Relaxed structures: Fm-3m ZrO2(110) on F-43m YNiBi(110)

3 cells of ZrO2(110) on 2 of YNiBi(110), with [1-1-2] along [001]; the film is strained by +3.3% and +3.3% in the plane and −2.3% along its normal. The learned potential PET-MAD placed the film on the substrate, for up to three pairs of terminations. DFT then relaxed up to 6 Å on each side of the interface, with the rest of the substrate held and the rest of the film rigid, and the same atoms of each slab alone.

The interface (20 Bi, 20 Ni, 66 O, 20 Y and 33 Zr atoms), relaxed in r2SCAN+rVV10:
159
Lattice="0 6.4275 0 -9.0898 0 0 0 0 56" pbc="T T F"
Bi -6.817 0.04 7.537
Bi -2.272 0.04 7.537
Y -6.82 3.206 7.708
Y -2.275 3.206 7.708
Ni -4.548 1.529 7.862
Ni -0.004 1.529 7.862
Bi -4.548 3.231 9.945
Bi -0.003 3.231 9.945
Ni -6.818 4.821 9.914
Ni -2.273 4.821 9.914
Y -4.546 6.426 9.925
Y -0.001 6.426 9.925
Bi -6.817 0 12.222
Bi -2.272 0 12.222
Ni -4.545 1.607 12.222
Ni 0 1.607 12.222
Y -6.817 3.214 12.222
Y -2.272 3.214 12.222
Y -4.545 0 14.494
Y 0 0 14.494
Bi -4.545 3.214 14.494
Bi 0 3.214 14.494
Ni -6.817 4.821 14.494
Ni -2.272 4.821 14.494
Bi -6.817 0 16.767
Bi -2.272 0 16.767
Ni -4.545 1.607 16.767
Ni 0 1.607 16.767
Y -6.817 3.214 16.767
Y -2.272 3.214 16.767
Y -4.545 0 19.039
Y 0 0 19.039
Bi -4.545 3.214 19.039
Bi 0 3.214 19.039
Ni -6.817 4.821 19.039
Ni -2.272 4.821 19.039
Bi -6.817 0 21.312
Bi -2.272 0 21.312
Ni -4.545 1.607 21.312
Ni 0 1.607 21.312
Y -6.817 3.214 21.312
Y -2.272 3.214 21.312
Y -9.07 0.002 23.621
Bi -4.548 3.204 23.593
Bi 0 3.221 23.56
Ni -6.815 4.813 23.582
Ni -2.272 4.835 23.566
Y -4.557 6.421 23.589
Bi -2.312 0.006 25.829
Ni -9.073 1.591 25.841
Y -2.23 3.199 25.833
Bi -6.748 0.032 25.939
Ni -4.542 1.579 25.879
Y -6.879 3.215 25.857
Bi -4.57 3.316 27.944
Ni -2.286 4.787 27.969
Ni -6.891 4.87 28.133
Y -9.074 0.071 28.202
Bi -0.063 3.29 28.236
Y -4.388 0.027 28.652
O -2.079 0.037 29.133
O -8.745 0.407 30.559
O -5.214 5.18 30.644
O -3.989 1.066 30.655
Zr -1.672 1.158 30.716
Zr -7.334 5.089 30.697
O -2.429 3.119 30.884
O -6.774 3.051 31.009
Zr -4.563 3.146 30.968
O -8.637 4.5 32.309
O -2.157 6.3 32.264
O -6.721 6.425 32.346
Zr -4.549 6.377 32.318
Zr -7.692 1.841 32.357
O -0.665 2.113 32.494
O -5.124 2.03 32.638
Zr -1.641 4.037 32.558
O -3.841 4.342 32.636
O -7.142 2.875 34.101
O -3.832 0.518 34.196
O -8.545 0.653 34.202
Zr -1.622 0.828 34.236
O -2.482 2.844 34.178
Zr -7.749 5.155 34.202
Zr -4.718 3.169 34.281
O -5.655 4.982 34.299
O -1.015 5.066 34.283
Zr -7.662 1.98 35.979
O -5.396 1.968 35.979
O -0.837 1.989 35.979
O -8.427 4.11 35.979
O -3.867 4.131 35.979
Zr -1.602 4.122 35.979
O -6.896 6.274 35.979
Zr -4.632 6.265 35.979
O -2.367 6.253 35.979
O -8.427 0.896 37.733
O -3.867 0.917 37.733
Zr -1.602 0.909 37.734
O -2.367 3.039 37.733
O -6.896 3.06 37.733
Zr -4.632 3.051 37.734
Zr -7.662 5.194 37.734
O -5.396 5.181 37.733
O -0.837 5.202 37.733
Zr -7.662 1.98 39.488
O -5.396 1.968 39.487
O -0.837 1.989 39.487
O -8.427 4.11 39.487
O -3.867 4.131 39.487
Zr -1.602 4.122 39.488
O -6.896 6.274 39.487
Zr -4.632 6.265 39.488
O -2.367 6.253 39.487
O -8.427 0.896 41.242
O -3.867 0.917 41.242
Zr -1.602 0.909 41.242
O -2.367 3.039 41.242
O -6.896 3.06 41.242
Zr -4.632 3.051 41.242
Zr -7.662 5.194 41.242
O -5.396 5.181 41.242
O -0.837 5.202 41.242
Zr -7.662 1.98 42.997
O -5.396 1.968 42.996
O -0.837 1.989 42.996
O -8.427 4.11 42.996
O -3.867 4.131 42.996
Zr -1.602 4.122 42.997
O -6.896 6.274 42.996
Zr -4.632 6.265 42.997
O -2.367 6.253 42.996
Zr -1.607 0.962 44.629
Zr -4.637 3.105 44.629
Zr -7.667 5.247 44.629
O -3.641 1.26 44.664
O -6.671 3.402 44.664
O -0.611 5.545 44.664
O -8.176 1.192 44.835
O -2.116 3.335 44.835
O -5.146 5.477 44.835
O -5.703 1.527 46.647
O -1.104 1.576 46.577
O -8.733 3.67 46.647
O -4.134 3.719 46.577
O -2.673 5.812 46.647
O -7.164 5.861 46.577
Zr -7.876 1.664 46.895
Zr -1.816 3.806 46.895
Zr -4.846 5.949 46.895
Zr -1.858 0.538 48.096
Zr -4.888 2.681 48.096
Zr -7.918 4.823 48.096
O -8.638 0.56 48.391
O -3.999 0.72 48.426
O -2.579 2.702 48.391
O -7.029 2.862 48.426
O -5.609 4.845 48.391
O -0.969 5.005 48.426

The strained slab of Fm-3m ZrO2(110) alone (66 O and 33 Zr atoms), relaxed in r2SCAN+rVV10:
99
Lattice="0 6.4275 0 -9.0898 0 0 0 0 32" pbc="T T F"
O -8.268 1.111 7.079
O -3.616 1.256 7.124
O -2.21 3.254 7.079
O -6.648 3.4 7.125
O -5.239 5.396 7.079
O -0.588 5.542 7.124
Zr -1.337 1.271 7.406
Zr -4.366 3.415 7.407
Zr -7.396 5.556 7.407
Zr -4.405 0.147 8.607
Zr -7.435 2.289 8.607
Zr -1.376 4.431 8.607
O -2.097 0.192 8.909
O -6.604 0.252 8.878
O -5.127 2.335 8.908
O -0.545 2.395 8.877
O -8.158 4.478 8.909
O -3.575 4.538 8.879
O -4.067 0.608 10.662
O -7.097 2.75 10.661
O -1.038 4.893 10.662
O -8.659 0.576 10.828
O -2.599 2.718 10.829
O -5.629 4.86 10.829
Zr -1.633 0.889 10.851
Zr -4.663 3.032 10.85
Zr -7.693 5.174 10.851
Zr -7.658 1.984 12.493
O -5.393 1.972 12.492
O -0.833 1.992 12.492
O -8.423 4.114 12.492
O -3.863 4.135 12.492
Zr -1.598 4.126 12.493
O -6.893 6.277 12.492
Zr -4.628 6.269 12.493
O -2.363 6.256 12.492
O -8.423 0.9 14.247
O -3.863 0.921 14.247
Zr -1.598 0.912 14.247
O -2.363 3.043 14.247
O -6.893 3.064 14.247
Zr -4.628 3.055 14.247
Zr -7.658 5.197 14.247
O -5.393 5.185 14.247
O -0.833 5.206 14.247
Zr -7.658 1.984 16.002
O -5.393 1.972 16.001
O -0.833 1.992 16.001
O -8.423 4.114 16.001
O -3.863 4.135 16.001
Zr -1.598 4.126 16.002
O -6.893 6.277 16.001
Zr -4.628 6.269 16.002
O -2.363 6.256 16.001
O -8.423 0.9 17.755
O -3.863 0.921 17.756
Zr -1.598 0.912 17.756
O -2.363 3.043 17.755
O -6.893 3.064 17.756
Zr -4.628 3.055 17.756
Zr -7.658 5.197 17.756
O -5.393 5.185 17.755
O -0.833 5.206 17.756
Zr -7.658 1.984 19.511
O -5.393 1.972 19.51
O -0.833 1.992 19.51
O -8.423 4.114 19.51
O -3.863 4.135 19.51
Zr -1.598 4.126 19.511
O -6.893 6.277 19.51
Zr -4.628 6.269 19.511
O -2.363 6.256 19.51
Zr -1.604 0.966 21.142
Zr -4.633 3.108 21.142
Zr -7.663 5.251 21.142
O -3.637 1.264 21.178
O -6.667 3.406 21.178
O -0.607 5.549 21.178
O -8.172 1.196 21.349
O -2.113 3.338 21.349
O -5.143 5.481 21.349
O -1.1 1.58 23.091
O -4.13 3.723 23.091
O -7.16 5.865 23.091
O -5.699 1.531 23.161
O -8.729 3.673 23.161
O -2.669 5.816 23.161
Zr -7.872 1.667 23.408
Zr -1.812 3.81 23.408
Zr -4.842 5.952 23.408
Zr -1.854 0.542 24.61
Zr -4.884 2.685 24.61
Zr -7.914 4.827 24.61
O -8.634 0.564 24.905
O -3.995 0.724 24.939
O -2.575 2.706 24.905
O -7.026 2.866 24.939
O -5.605 4.849 24.905
O -0.966 5.008 24.939
